Relaxed structures: P63/mmc Co(0001) on R-3 MgTiO3(0001)

4 cells of Co(0001) on 1 of MgTiO3(0001), with [1-210] along [1-210]; the film is strained by +2.3% and +2.3% in the plane and −2.5% along its normal. The learned potential PET-MAD placed the film on the substrate, for up to three pairs of terminations. DFT then relaxed up to 6 Å on each side of the interface, with the rest of the substrate held and the rest of the film rigid, and the same atoms of each slab alone.

The strained slab of P63/mmc Co(0001) alone (Co24), relaxed in r2SCAN+rVV10:
24
Lattice="5.0446 0 0 -2.5223 4.3688 0 0 0 23.04" pbc="T T F"
Co 0.039 1.465 6.629
Co 2.562 1.465 6.629
Co -1.222 3.65 6.629
Co 1.301 3.65 6.629
Co 1.309 0.732 8.521
Co 3.832 0.732 8.521
Co 0.048 2.917 8.521
Co 2.57 2.917 8.521
Co 0.029 1.471 10.554
Co 2.552 1.471 10.554
Co -1.232 3.656 10.554
Co 1.291 3.656 10.554
Co 1.297 0.739 12.496
Co 3.82 0.739 12.496
Co 0.036 2.924 12.496
Co 2.559 2.924 12.496
Co 0.036 1.467 14.447
Co 2.558 1.467 14.447
Co -1.225 3.652 14.447
Co 1.297 3.652 14.447
Co 1.297 0.739 16.398
Co 3.82 0.739 16.398
Co 0.036 2.924 16.398
Co 2.559 2.924 16.398
